Relaxed point defects in Ge3Li6CdTe2S4Se4 (Pc)

Each is one defect in a periodic cell, named by the atoms that it adds and removes. Nearby atoms may have rearranged, and its site needn't be the most stable one. Unless it was free, the lattice is the bulk crystal's, which may come from another functional.

One interstitial Te atom (Cd4Ge12Li24S16Se16Te9, charge -2), relaxed in r2SCAN:
81
Lattice="3.9624 7.0419 -9.8211 3.9624 -7.0419 -9.8211 -13.9395 0 0.0647" pbc="T T T"
Li 4.363 0.855 -17.395
Te -4.843 1.144 -17.303
Li -4.459 -1.606 -16.571
Se 0.612 -0.985 -16.531
S -6.726 -2.339 -16.253
Li 0.958 1.442 -15.612
Se -1.514 2.141 -15.569
S 5.645 0.944 -15.352
Li -6.451 2.628 -15.249
Cd -1.049 -2.104 -14.799
Ge -7.855 -1.15 -14.798
Te 3.805 -2.364 -14.38
Se -3.396 -0.977 -14.37
Li -3.037 1.437 -13.637
Li 4.155 1.713 -13.541
S -4.986 -4.455 -13.363
S 1.767 1.188 -13.298
S -5.064 2.646 -13.228
Ge -4.455 -2.391 -12.714
Ge -4.595 4.708 -12.614
Se 0.295 -2.501 -12.518
Te -6.809 -1.16 -12.399
Li 2.29 -0.959 -12.372
Se 0.299 4.537 -12.288
Ge 0.612 -4.736 -11.821
Ge 0.614 2.274 -11.767
Li -6.533 1.591 -11.666
Li -6.408 -5.283 -11.647
Se -1.5 1.213 -11.592
S -8.76 -4.813 -11.39
S -8.805 2.228 -11.327
Li -1.041 -1.168 -10.85
Li -1.129 5.818 -10.621
Li -8.416 -2.606 -10.463
Se -3.371 -2.217 -10.492
Li -8.476 4.523 -10.546
Se -3.495 4.926 -10.521
S 3.668 -1.047 -10.418
S 3.565 6.042 -10.363
Ge -9.909 -5.937 -9.891
Cd -2.942 -4.816 -9.803
Ge -9.885 1.05 -9.836
Cd -2.961 2.461 -9.739
Te 1.821 -4.638 -9.457
Se -5.328 1.254 -9.503
Se -5.35 -5.904 -9.449
Te 1.774 2.254 -9.398
Li -5.017 -1.276 -8.795
S 0.135 -1.273 -8.823
Li -4.996 5.758 -8.677
Li 2.348 -1.952 -8.58
Li 2.177 5.003 -8.631
S -7.029 -2.6 -8.491
S -7.062 4.549 -8.534
S -0.118 5.716 -8.417
Ge -1.778 -2.26 -8.129
Ge -6.533 -4.631 -7.861
Ge -6.555 2.508 -7.911
Se -1.544 -4.663 -7.6
Te -8.748 1.135 -7.459
Se -1.793 2.472 -7.357
Li 0.101 0.59 -7.35
Ge -1.376 4.748 -6.902
Li -8.216 -1.564 -6.668
Se -4.516 -0.631 -6.504
S -10.487 -2.194 -6.386
Te -2 -1.308 -5.7
Se -5.647 2.519 -5.737
Li -3.377 1.406 -5.597
S 1.647 0.934 -5.5
Li -10.412 2.505 -5.456
Ge -11.7 -1.124 -4.888
Cd -5.022 -2.482 -4.764
Te 0.258 -2.61 -4.41
Se -7.307 -1.163 -4.363
Li -6.949 1.337 -3.891
Li 0.145 1.862 -3.787
S -2.166 1.183 -3.457
Li -1.509 -1.062 -2.678
Te -10.708 -0.951 -2.443
Se -5.389 1.109 -1.852

One interstitial Te atom (Cd4Ge12Li24S16Se16Te9, charge -1, atomic moments summing to 0.6 μB), loosely relaxed in r2SCAN:
81
Lattice="3.9624 7.0419 -9.8211 3.9624 -7.0419 -9.8211 -13.9395 0 0.0647" pbc="T T T"
Li 4.408 0.858 -17.386
Te -4.847 1.145 -17.29
Li -4.442 -1.591 -16.538
Se 0.624 -0.994 -16.51
S -6.704 -2.327 -16.214
Li 0.93 1.443 -15.596
Se -1.531 2.145 -15.562
S 5.623 0.949 -15.31
Li -6.459 2.622 -15.251
Cd -1.004 -2.171 -14.788
Ge -7.863 -1.147 -14.782
Te 3.819 -2.387 -14.362
Se -3.354 -0.997 -14.313
Li -3.032 1.457 -13.614
Li 4.145 1.722 -13.502
S -4.974 -4.433 -13.305
S 1.766 1.195 -13.305
S -5.058 2.661 -13.246
Ge -4.506 -2.359 -12.753
Ge -4.581 4.719 -12.631
Se 0.313 -2.521 -12.501
Te -6.803 -1.133 -12.369
Li 2.296 -0.954 -12.389
Se 0.278 4.547 -12.313
Ge 0.616 -4.763 -11.833
Ge 0.607 2.288 -11.784
Li -6.519 1.646 -11.662
Li -6.428 -5.287 -11.611
Se -1.499 1.218 -11.582
S -8.77 -4.827 -11.388
S -8.794 2.241 -11.31
Li -1.113 -1.19 -10.908
Se -3.462 -2.197 -10.61
Li -1.109 5.805 -10.601
Li -8.449 -2.622 -10.456
Li -8.445 4.529 -10.508
Se -3.485 4.947 -10.539
S 3.66 -1.027 -10.428
S 3.577 6.02 -10.328
Ge -9.892 -5.959 -9.879
Cd -3.01 -4.771 -9.92
Ge -9.887 1.068 -9.829
Cd -2.958 2.489 -9.744
Te 1.831 -4.66 -9.479
Se -5.325 1.284 -9.513
Se -5.355 -5.912 -9.432
Te 1.772 2.276 -9.413
Li -5.098 -1.255 -8.884
S 0.104 -1.26 -8.871
Li -4.974 5.747 -8.669
Li 2.348 -1.974 -8.618
Li 2.19 5.005 -8.592
S -7.057 -2.606 -8.499
S -7.048 4.559 -8.492
S -0.103 5.734 -8.392
Ge -1.581 -2.351 -7.966
Ge -6.545 -4.628 -7.855
Ge -6.555 2.506 -7.905
Se -1.591 -4.71 -7.686
Te -8.749 1.136 -7.458
Li 0.138 0.668 -7.401
Se -1.79 2.484 -7.363
Ge -1.358 4.751 -6.886
Li -8.266 -1.578 -6.695
Se -4.451 -0.689 -6.609
S -10.53 -2.213 -6.407
Te -1.981 -1.325 -5.658
Se -5.65 2.474 -5.727
Li -3.38 1.382 -5.635
S 1.653 0.939 -5.512
Li -10.4 2.505 -5.441
Ge -11.694 -1.115 -4.894
Cd -5.069 -2.454 -4.793
Te 0.273 -2.6 -4.364
Se -7.338 -1.131 -4.404
Li -6.942 1.337 -3.873
Li 0.151 1.836 -3.791
S -2.163 1.161 -3.473
Li -1.521 -1.068 -2.606
Te -10.693 -0.948 -2.457
Se -5.384 1.088 -1.85

One interstitial Cd atom (Cd5Ge12Li24S16Se16Te8, charge +2), loosely relaxed in r2SCAN:
81
Lattice="3.9624 7.0419 -9.8211 3.9624 -7.0419 -9.8211 -13.9395 0 0.0647" pbc="T T T"
Li 4.347 0.892 -17.358
Te -4.809 1.048 -17.342
Li -4.398 -1.687 -16.566
Se 0.569 -1.163 -16.521
S -6.693 -2.326 -16.277
Li 0.859 1.209 -15.576
Se -1.516 2.063 -15.608
S 5.622 0.944 -15.338
Li -6.414 2.505 -15.319
Cd -0.986 -2.529 -14.866
Ge -7.842 -1.15 -14.833
Te 3.859 -2.443 -14.436
Se -3.241 -1.201 -14.329
Li -2.973 1.281 -13.684
Li 4.146 1.839 -13.583
S 1.793 1.148 -13.34
S -4.957 2.554 -13.338
Ge -4.553 -2.456 -12.832
Ge -4.558 4.646 -12.844
Se 0.459 -2.607 -12.573
Li 2.443 -0.971 -12.487
Te -6.78 -1.176 -12.417
Se 0.25 4.496 -12.422
Ge 0.67 -4.872 -11.813
Ge 0.682 2.269 -11.832
Li -6.446 -5.471 -11.69
Li -6.385 1.57 -11.675
Se -1.478 1.218 -11.527
S -8.726 -4.827 -11.377
S -8.685 2.211 -11.391
Cd -1.117 -1.381 -10.929
Se -3.523 5.069 -10.74
Li -1.085 5.787 -10.667
Se -3.596 -2.253 -10.607
Li -8.443 -2.627 -10.42
S 3.619 -1.039 -10.435
Li -8.406 4.422 -10.397
S 3.62 5.987 -10.434
Ge -9.843 -6.005 -9.912
Ge -9.821 1.053 -9.926
Cd -2.974 -4.748 -9.803
Cd -2.997 2.743 -9.834
Se -5.306 -5.951 -9.489
Te 1.85 -4.713 -9.49
Se -5.135 1.12 -9.474
Te 1.886 2.357 -9.514
Li 2.131 -1.893 -8.701
Li -5.097 -1.376 -8.691
Li -2.581 0.097 -8.679
Li -4.961 5.713 -8.739
Li 2.196 5.121 -8.64
S -7.028 -2.658 -8.446
S -0.298 -1.151 -8.431
S -6.923 4.386 -8.437
S -0.145 5.781 -8.439
Ge -6.534 -4.721 -7.899
Ge -6.463 2.321 -7.882
Te -8.714 1.044 -7.555
Se -1.671 -4.605 -7.499
Li 0.396 1.028 -7.542
Se -1.721 2.46 -7.492
Ge -1.401 -2.372 -6.887
Ge -1.334 4.745 -6.927
Li -8.472 -1.714 -6.793
Se -3.458 -1.21 -6.649
S -10.763 -2.336 -6.501
Se -5.468 2.046 -5.756
Li -3.097 1.202 -5.682
S 1.661 0.963 -5.541
Li -10.348 2.493 -5.512
Ge -11.846 -1.14 -5.025
Cd -5.063 -2.563 -4.88
Te -0.152 -2.409 -4.596
Se -7.297 -1.174 -4.623
Li -6.92 1.248 -3.845
Li 0.208 1.824 -3.753
S -2.11 1.129 -3.502
S -8.925 2.509 -3.519
Te -10.787 -1.171 -2.634
Li -1.648 -1.031 -2.618
Se -5.383 1.111 -1.785

One interstitial Cd atom (Cd5Ge12Li24S16Se16Te8, charge +1, atomic moments summing to 0.6 μB), loosely relaxed in r2SCAN:
81
Lattice="3.9624 7.0419 -9.8211 3.9624 -7.0419 -9.8211 -13.9395 0 0.0647" pbc="T T T"
Li 4.3 0.863 -17.378
Te -4.818 1.077 -17.319
Li -4.404 -1.675 -16.588
Se 0.578 -1.161 -16.551
S -6.686 -2.349 -16.257
Li 0.873 1.218 -15.595
Se -1.516 2.069 -15.601
S 5.617 0.923 -15.365
Li -6.452 2.529 -15.309
Cd -0.995 -2.505 -14.903
Ge -7.844 -1.163 -14.828
Te 3.858 -2.443 -14.437
Se -3.255 -1.188 -14.346
Li -3.007 1.307 -13.717
Li 4.171 1.828 -13.581
S 1.802 1.148 -13.343
S -4.982 2.58 -13.338
Ge -4.546 -2.448 -12.828
Ge -4.542 4.666 -12.823
Se 0.464 -2.619 -12.63
Li 2.436 -0.972 -12.478
Te -6.771 -1.166 -12.417
Se 0.265 4.517 -12.433
Ge 0.658 -4.874 -11.833
Ge 0.681 2.285 -11.85
Li -6.452 -5.444 -11.678
Li -6.368 1.574 -11.664
Se -1.494 1.261 -11.6
S -8.743 -4.818 -11.373
S -8.668 2.161 -11.375
Cd -1.078 -1.332 -10.987
Se -3.498 5.048 -10.714
Li -1.076 5.798 -10.677
Se -3.566 -2.255 -10.627
Li -8.407 4.426 -10.466
Li -8.435 -2.62 -10.425
S 3.615 -1.061 -10.425
S 3.625 6.007 -10.38
Ge -9.867 -5.975 -9.891
Ge -9.828 1.031 -9.913
Cd -2.948 -4.748 -9.756
Cd -2.973 2.705 -9.826
Se -5.318 -5.935 -9.487
Te 1.814 -4.691 -9.49
Se -5.142 1.119 -9.478
Te 1.9 2.372 -9.535
Li -4.975 5.713 -8.758
Li 2.08 -1.846 -8.69
Li -5.08 -1.38 -8.673
Li -2.522 0.024 -8.663
S -0.269 -1.074 -8.588
Li 2.217 5.106 -8.615
S -6.942 4.38 -8.465
S -0.122 5.726 -8.451
S -7.036 -2.645 -8.444
Ge -6.531 -4.705 -7.888
Ge -6.474 2.319 -7.893
Li 0.416 1.006 -7.582
Se -1.67 -4.658 -7.491
Te -8.719 1.043 -7.547
Se -1.722 2.434 -7.473
Ge -1.333 4.721 -6.933
Ge -1.298 -2.354 -6.845
Li -8.5 -1.722 -6.776
Se -3.493 -1.204 -6.676
S -10.802 -2.328 -6.484
Se -5.486 2.072 -5.762
Li -3.137 1.142 -5.688
S 1.626 0.93 -5.529
Li -10.39 2.463 -5.498
Ge -11.898 -1.179 -4.965
Cd -5.021 -2.528 -4.923
Se -7.289 -1.177 -4.619
Te -0.074 -2.473 -4.309
Li -6.939 1.255 -3.857
Li 0.195 1.806 -3.754
S -2.118 1.11 -3.507
S -8.942 2.519 -3.523
Te -10.736 -1.121 -2.607
Li -1.624 -1.023 -2.571
Se -5.4 1.12 -1.801

One interstitial Ge atom (Cd4Ge13Li24S16Se16Te8, charge +4), loosely relaxed in r2SCAN:
81
Lattice="3.9624 7.0419 -9.8211 3.9624 -7.0419 -9.8211 -13.9395 0 0.0647" pbc="T T T"
Li 4.49 0.779 -17.353
Te -4.926 1.037 -17.271
Li -4.442 -1.737 -16.603
Se 0.521 -1.093 -16.393
S -6.728 -2.308 -16.239
Se -1.543 2.182 -15.518
S 5.667 1.007 -15.365
Li -6.458 2.625 -15.283
Cd -1.031 -2.678 -14.867
Ge -7.88 -1.102 -14.825
Se -3.224 -1.125 -14.471
Te 3.811 -2.318 -14.367
Li -0.158 0.134 -14.134
Li 4.135 1.837 -13.633
S 1.757 1.304 -13.413
S -4.924 2.622 -13.412
Li -3.131 1.138 -13.302
S -4.811 -4.392 -13.204
Ge -4.536 -2.209 -12.847
Ge -4.574 4.677 -12.743
Se 0.197 -2.481 -12.471
Li 2.305 -0.886 -12.47
Te -6.823 -1.088 -12.42
Se 0.319 4.612 -12.254
Ge 0.688 -4.715 -11.906
Li -6.465 1.697 -11.769
Ge 0.698 2.328 -11.79
Se -1.356 1.163 -11.558
S -8.764 2.315 -11.436
S -8.688 -4.731 -11.22
Cd -3.072 -4.444 -10.91
Se -3.521 -1.924 -10.714
Li -1.076 -1.211 -10.653
Se -3.51 4.975 -10.659
Li -1.144 5.807 -10.558
S 3.589 -0.955 -10.468
Li -8.488 -2.481 -10.385
S 3.546 6.076 -10.386
Li -8.51 4.463 -10.347
Ge 3.994 -5.921 -9.952
Ge -9.863 1.137 -9.965
Cd -2.919 2.533 -9.821
Se -5.229 1.216 -9.599
Te 1.786 -4.557 -9.517
Te 1.856 2.386 -9.454
Se -4.942 -5.492 -9.062
Li -5.16 -1.2 -8.93
Li 2.153 -1.738 -8.67
Li -4.881 5.669 -8.66
Li 2.139 5.089 -8.611
S -6.935 4.494 -8.473
S -0.214 -1.062 -8.397
S -0.179 5.797 -8.395
S -7.123 -2.455 -8.327
Ge -6.49 2.4 -8.015
Se -1.49 -4.662 -7.75
Ge -6.846 -4.522 -7.825
Te -8.746 1.169 -7.58
Se -1.687 2.539 -7.487
Li 0.393 1.079 -7.38
Ge -3.756 -4.392 -7.277
Ge -1.164 -2.355 -6.968
Se -3.617 -2.003 -6.904
Ge -1.37 4.793 -6.862
Li -8.591 -1.501 -6.71
S -10.804 -2.247 -6.453
Se -5.462 1.971 -5.907
Li -3.034 1.585 -5.667
Li -10.272 2.528 -5.49
S 1.711 1.055 -5.368
Ge -11.87 -1.077 -4.95
Te -0.206 -2.365 -4.573
Se -7.393 -1.096 -4.557
Cd -5.151 -2.375 -4.499
Li -6.872 1.302 -3.996
Li 0.247 2.018 -3.656
S -2.038 1.266 -3.546
Li -1.652 -0.877 -2.608
Te -10.832 -1.199 -2.527
Li -10.593 1.556 -2.259
Se -5.258 1.014 -1.979

One interstitial Ge atom (Cd4Ge13Li24S16Se16Te8, charge +2), loosely relaxed in r2SCAN:
81
Lattice="3.9624 7.0419 -9.8211 3.9624 -7.0419 -9.8211 -13.9395 0 0.0647" pbc="T T T"
Ge 1.408 -0.016 -18.725
Li 4.32 1.033 -17.366
Te -4.825 1.12 -17.343
Li -4.577 -1.636 -16.594
Se 0.492 -1.189 -16.492
S -6.86 -2.283 -16.305
Se -1.561 2.114 -15.555
Li 0.816 1.279 -15.514
S 5.573 1.023 -15.353
Li -6.421 2.56 -15.251
Ge -7.929 -1.074 -14.829
Cd -1.211 -2.538 -14.626
Te 3.775 -2.363 -14.366
Se -3.39 -1.074 -14.439
Li -2.987 1.343 -13.61
Li 4.1 1.855 -13.561
S -4.971 -4.408 -13.325
S 1.792 1.126 -13.33
S -4.968 2.632 -13.248
Ge -4.599 -2.31 -12.835
Ge -4.546 4.72 -12.769
Se 0.386 4.498 -12.504
Se 0.192 -2.506 -12.395
Te -6.856 -1.086 -12.443
Li 2.257 -0.991 -12.382
Ge 0.616 -4.745 -11.794
Ge 0.637 2.251 -11.849
Li -6.454 -5.374 -11.698
Se -1.447 1.168 -11.578
Li -6.473 1.662 -11.637
S -8.741 -4.739 -11.371
S -8.768 2.267 -11.372
Li -1.079 5.638 -10.938
Se -3.577 -1.873 -10.728
Li -1.123 -1.184 -10.644
Se -3.506 4.893 -10.552
Li -8.443 -2.543 -10.367
S 3.589 -1.003 -10.405
Li -8.464 4.472 -10.421
S 3.61 6.073 -10.45
Ge -9.865 -5.917 -9.912
Cd -3.039 -4.219 -9.896
Ge -9.884 1.097 -9.897
Cd -2.973 2.366 -9.773
Se -5.251 -5.807 -9.466
Te 1.843 -4.631 -9.484
Te 1.803 2.37 -9.494
Se -5.322 1.176 -9.448
Li -5.204 5.714 -8.78
Li -5.012 -1.263 -8.712
Li 2.164 5.155 -8.741
Li 2.187 -1.875 -8.599
S -0.343 5.846 -8.452
S -6.988 -2.564 -8.398
S -0.162 -1.236 -8.424
S -7.1 4.44 -8.408
Ge -6.577 2.383 -7.865
Ge -6.547 -4.629 -7.838
Se -1.776 -4.55 -7.515
Li 0.369 0.922 -7.526
Te -8.81 1.099 -7.494
Se -1.707 2.44 -7.439
Ge -1.357 -2.254 -6.904
Ge -1.389 4.657 -6.838
Li -8.4 -1.614 -6.689
Se -3.427 -1.143 -6.696
S -10.682 -2.278 -6.407
Se -5.512 2.113 -5.758
Li -3.153 1.215 -5.714
S 1.625 0.989 -5.491
Li -10.414 2.556 -5.476
Cd -4.938 -2.483 -4.958
Ge -11.848 -1.107 -4.975
Te -0.145 -2.397 -4.581
Se -7.21 -1.122 -4.487
Li -6.942 1.33 -3.781
Li 0.137 1.87 -3.737
S -2.219 1.199 -3.488
Te -10.76 -1.086 -2.567
Li -1.608 -0.943 -2.649
Se -5.448 1.177 -1.629

One interstitial Ge atom (Cd4Ge13Li24S16Se16Te8, charge +3, atomic moments summing to 0.7 μB), loosely relaxed in r2SCAN:
81
Lattice="3.9624 7.0419 -9.8211 3.9624 -7.0419 -9.8211 -13.9395 0 0.0647" pbc="T T T"
Li 4.692 0.806 -17.426
Te -4.865 1.061 -17.363
Ge 0.404 2.047 -16.694
Li -4.444 -1.715 -16.612
Se 0.508 -1.007 -16.39
S -6.747 -2.268 -16.281
Se -1.862 2.197 -15.371
S 5.668 1.032 -15.332
Li -6.436 2.628 -15.339
Cd -1.052 -2.635 -14.81
Ge -7.855 -1.075 -14.82
Te 3.826 -2.298 -14.377
Se -3.274 -1.167 -14.427
Li -0.381 0.213 -14.039
Li 4.101 1.858 -13.643
S 1.666 1.357 -13.491
Li -3.243 1.161 -13.377
S -5.044 2.654 -13.359
S -4.958 -4.452 -13.279
Ge -4.544 -2.355 -12.813
Ge -4.607 4.718 -12.774
Se 0.251 -2.449 -12.477
Li 2.304 -0.827 -12.522
Te -6.784 -1.09 -12.434
Se 0.292 4.662 -12.259
Ge 0.712 -4.712 -11.943
Ge 0.648 2.382 -11.821
Li -6.494 1.679 -11.697
Li -6.334 -5.456 -11.609
Se -1.409 1.2 -11.594
S -8.791 2.304 -11.437
S -8.601 -4.766 -11.316
Se -3.522 -1.994 -10.701
Li -1.111 -1.185 -10.694
Se -3.55 5.011 -10.675
Li -1.183 5.869 -10.592
S 3.566 -0.954 -10.493
S 3.567 6.075 -10.451
Li -8.479 -2.504 -10.428
Li -8.474 4.488 -10.418
Cd -2.673 -4.373 -10.249
Ge -9.852 -5.931 -9.955
Ge -9.881 1.129 -9.955
Cd -3.004 2.571 -9.862
Te 1.906 -4.545 -9.61
Se -5.244 1.154 -9.537
Te 1.822 2.375 -9.492
Se -4.931 -5.615 -8.994
Li -5.043 -1.296 -8.784
Li 2.097 -1.697 -8.686
Li 2.142 5.092 -8.674
Li -4.945 5.757 -8.691
S -6.947 4.48 -8.492
S -7.093 -2.48 -8.383
S -0.287 -1.059 -8.424
S -0.178 5.862 -8.428
Ge -6.512 2.394 -7.988
Se -1.209 -4.679 -7.908
Ge -6.735 -4.526 -7.791
Te -8.778 1.183 -7.588
Li 0.263 1.084 -7.471
Se -1.774 2.638 -7.508
Ge -1.194 -2.43 -7.011
Ge -1.347 4.871 -6.873
Se -3.59 -2.323 -6.822
Li -8.54 -1.51 -6.748
S -10.786 -2.227 -6.501
Se -5.503 2.023 -5.859
Li -3.08 1.512 -5.722
S 1.646 1.05 -5.529
Li -10.365 2.569 -5.462
Ge -11.872 -1.049 -5.013
Cd -5.132 -2.401 -4.554
Te -0.186 -2.375 -4.626
Se -7.372 -1.077 -4.564
Li -6.951 1.35 -3.915
Li 0.298 1.995 -3.729
S -2.025 1.284 -3.602
Li -1.631 -0.879 -2.679
Te -10.825 -1.102 -2.588
Se -5.28 1.107 -1.977

One interstitial Ge atom (Cd4Ge13Li24S16Se16Te8, charge +1, atomic moments summing to 0.6 μB), loosely relaxed in r2SCAN:
81
Lattice="3.9624 7.0419 -9.8211 3.9624 -7.0419 -9.8211 -13.9395 0 0.0647" pbc="T T T"
Ge 1.509 0.043 -18.594
Li 4.308 1.002 -17.367
Te -4.826 1.139 -17.333
Li -4.555 -1.613 -16.613
Se 0.511 -1.206 -16.408
S -6.833 -2.271 -16.277
Se -1.543 2.132 -15.562
Li 0.832 1.272 -15.519
S 5.535 1.014 -15.338
Li -6.474 2.567 -15.306
Ge -7.933 -1.075 -14.81
Cd -1.198 -2.544 -14.615
Se -3.387 -1.092 -14.435
Te 3.794 -2.395 -14.34
Li -2.983 1.33 -13.636
Li 4.087 1.947 -13.56
S -5.013 2.534 -13.365
S -4.967 -4.419 -13.304
S 1.798 1.151 -13.321
Ge -4.6 -2.314 -12.825
Ge -4.548 4.611 -12.824
Se 0.36 4.522 -12.491
Se 0.183 -2.5 -12.37
Te -6.861 -1.099 -12.432
Li 2.256 -0.985 -12.393
Ge 0.604 -4.745 -11.783
Ge 0.622 2.274 -11.849
Li -6.452 -5.439 -11.689
Li -6.468 1.653 -11.675
Se -1.461 1.19 -11.578
S -8.737 -4.762 -11.369
S -8.762 2.266 -11.363
Li -1.094 5.635 -10.86
Se -3.577 -1.887 -10.721
Se -3.514 4.931 -10.654
Li -1.126 -1.153 -10.617
Li -8.449 -2.557 -10.382
S 3.587 -1.002 -10.406
Li -8.446 4.489 -10.442
S 3.602 6.07 -10.414
Ge -9.868 -5.918 -9.895
Cd -3.073 -4.257 -9.926
Ge -9.892 1.101 -9.897
Cd -2.984 2.474 -9.802
Te 1.839 -4.628 -9.471
Se -5.315 1.205 -9.475
Te 1.803 2.375 -9.497
Se -5.255 -5.85 -9.448
Li -5.077 5.678 -8.759
Li -5.018 -1.229 -8.706
Li 2.175 5.14 -8.702
Li 2.139 -1.847 -8.612
S -6.981 -2.571 -8.435
S -0.173 -1.178 -8.42
S -7.058 4.467 -8.423
S -0.275 5.797 -8.391
Ge -6.571 2.398 -7.882
Ge -6.529 -4.63 -7.849
Se -1.796 -4.625 -7.575
Li 0.362 0.939 -7.5
Te -8.805 1.113 -7.507
Se -1.732 2.425 -7.443
Ge -1.379 -2.253 -6.906
Ge -1.386 4.63 -6.808
Li -8.421 -1.634 -6.738
Se -3.463 -1.085 -6.703
S -10.712 -2.262 -6.439
Se -5.534 2.117 -5.758
Li -3.171 1.219 -5.7
S 1.659 1.02 -5.492
Li -10.388 2.564 -5.467
Cd -4.941 -2.437 -4.981
Ge -11.846 -1.089 -4.975
Se -7.254 -1.167 -4.554
Te -0.135 -2.309 -4.545
Li -6.956 1.264 -3.787
Li 0.152 1.838 -3.734
S -2.217 1.207 -3.475
Te -10.746 -1.137 -2.594
Li -1.617 -0.936 -2.617
Se -5.436 1.147 -1.624

S in place of one Li atom (Cd4Ge12Li23S17Se16Te8, charge +1), loosely relaxed in r2SCAN:
80
Lattice="3.9624 7.0419 -9.8211 3.9624 -7.0419 -9.8211 -13.9395 0 0.0647" pbc="T T T"
Te -4.848 1.121 -17.351
Li 4.285 0.967 -17.276
Li -4.56 -1.615 -16.604
Se 0.505 -1.117 -16.483
S -6.803 -2.334 -16.269
Se -1.618 2.161 -15.559
Li 0.78 1.25 -15.525
S 5.609 0.956 -15.267
Li -6.436 2.46 -15.278
Cd -0.994 -2.501 -14.783
Ge -7.907 -1.168 -14.777
Te 3.761 -2.39 -14.385
Se -3.35 -1.276 -14.43
Li -2.842 1.06 -13.648
Li 4.116 1.842 -13.519
S 1.778 1.181 -13.309
S -4.701 2.692 -13.146
Ge -4.569 -2.507 -12.814
Ge -4.436 4.934 -12.714
Se 0.241 -2.517 -12.437
Te -6.822 -1.281 -12.409
Li 2.274 -0.986 -12.407
Se 0.236 4.533 -12.384
Ge 0.6 -4.768 -11.864
Ge 0.608 2.276 -11.823
Li -6.475 -5.401 -11.674
S -6.147 2.243 -11.705
Se -1.449 1.124 -11.549
S -8.782 -4.8 -11.377
S -8.873 2.174 -11.256
Se -3.513 -2.165 -10.713
Li -1.133 -1.287 -10.661
Se -3.474 5.112 -10.58
Li -1.057 5.889 -10.628
Li -8.518 4.435 -10.456
Li -8.503 -2.59 -10.404
S 3.562 6.018 -10.432
S 3.488 -1.073 -10.338
Ge 4.011 -5.962 -9.987
Ge 3.898 1.031 -9.896
Cd -2.774 2.675 -9.886
Cd -2.954 -4.595 -9.831
Se -5.293 1.395 -9.746
Se -5.309 -5.842 -9.47
Te 1.772 -4.708 -9.505
Te 1.714 2.375 -9.448
Li -4.966 -1.479 -8.821
Li -5.011 5.833 -8.687
Li 2.114 -2.008 -8.57
Li 2.118 5.141 -8.637
S -7.064 4.592 -8.516
S -7.03 -2.566 -8.439
S -0.182 -1.252 -8.426
S -0.189 5.865 -8.379
Ge -6.64 2.538 -7.985
Ge -6.563 -4.638 -7.888
Se -1.756 -4.574 -7.456
Li 0.262 0.916 -7.529
Te -8.791 1.13 -7.526
Se -1.747 2.523 -7.483
Ge -1.389 -2.312 -6.942
Ge -1.392 4.788 -6.899
Li -8.447 -1.619 -6.759
Se -3.455 -1.143 -6.743
S -10.691 -2.351 -6.382
Se -5.477 2.12 -5.98
Li -3.103 1.205 -5.773
S 1.635 0.957 -5.553
Li -10.404 2.522 -5.457
Ge -11.873 -1.135 -4.991
Cd -4.901 -2.462 -4.935
Te -0.184 -2.395 -4.586
Se -7.209 -1.089 -4.608
Li -6.841 1.366 -3.926
Li 0.145 1.867 -3.778
S -2.186 1.179 -3.538
S -8.913 2.448 -3.535
Te -10.789 -1.138 -2.591
Li -1.682 -0.973 -2.634
Se -5.422 1.15 -1.803

S in place of one Li atom (Cd4Ge12Li23S17Se16Te8, charge +3), loosely relaxed in r2SCAN:
80
Lattice="3.9624 7.0419 -9.8211 3.9624 -7.0419 -9.8211 -13.9395 0 0.0647" pbc="T T T"
Te -4.823 1.14 -17.37
Li 4.263 0.967 -17.329
Li -4.522 -1.531 -16.535
Se 0.509 -1.132 -16.52
S -6.78 -2.246 -16.273
Li 0.862 1.255 -15.606
Se -1.507 2.144 -15.598
Li -6.404 2.608 -15.37
S 5.64 1.023 -15.298
Ge 5.939 -1.102 -14.952
Cd -0.954 -2.475 -14.771
Te 3.742 -2.394 -14.419
Se -3.276 -1.094 -14.38
Li -2.875 1.358 -13.651
Li 4.113 2.002 -13.725
S -4.877 2.639 -13.471
S 1.885 1.221 -13.393
S -5.128 -4.3 -13.302
Ge -4.522 4.691 -12.816
Ge -4.371 -2.321 -12.745
Li 2.243 -0.958 -12.503
Se 0.245 -2.514 -12.424
Se 0.212 4.553 -12.397
Te -6.919 -1.379 -12.334
Ge 0.589 -4.775 -11.872
Ge 0.662 2.305 -11.946
Li -6.456 -5.423 -11.604
Se -1.334 1.081 -11.629
S -8.746 -4.787 -11.4
S -6.698 1.227 -11.442
S -8.601 1.995 -11.165
Li -1.208 5.857 -10.657
Se -3.456 -2.073 -10.62
Li -1.054 -1.271 -10.641
Se -3.599 4.921 -10.643
Li -8.386 4.619 -10.477
S 3.602 6.029 -10.467
S 3.483 -1.155 -10.423
Li -8.632 -2.755 -10.146
Cd -2.657 2.61 -9.995
Ge -9.884 -5.956 -9.941
Cd -2.942 -4.589 -9.812
Ge -10.014 0.83 -9.66
Te 1.972 2.5 -9.622
Se -5.253 -5.905 -9.471
Te 1.79 -4.741 -9.522
Se -5.422 1.153 -9.501
Li -4.968 -1.468 -8.715
Li -5.042 5.714 -8.71
Li 2.02 -2.045 -8.615
Li 2.158 5.314 -8.643
S -6.991 -2.606 -8.424
S -0.183 -1.141 -8.416
S -7.134 4.474 -8.43
S -0.197 5.844 -8.437
Ge -6.492 -4.682 -7.891
Ge -6.769 2.437 -7.816
Li 0.361 1.031 -7.577
Se -1.695 -4.497 -7.485
Se -1.752 2.482 -7.534
Te -8.828 0.926 -7.368
Ge -1.415 4.756 -6.982
Ge -1.383 -2.233 -6.946
Se -3.456 -1.105 -6.713
Li -8.362 -1.877 -6.619
S -10.727 -2.213 -6.48
Li -3.127 1.227 -5.764
Se -5.556 2.114 -5.843
S 1.602 1.041 -5.531
Li -10.481 2.583 -5.506
Cd -4.951 -2.443 -4.958
Ge -11.88 -1.057 -5.016
Te -0.181 -2.301 -4.587
Se -7.236 -1.089 -4.536
Li -7.027 1.382 -3.809
Li 0.131 1.853 -3.757
S -2.194 1.199 -3.552
Te -10.756 -1.105 -2.643
Li -1.717 -0.943 -2.632
Se -5.453 1.166 -1.807
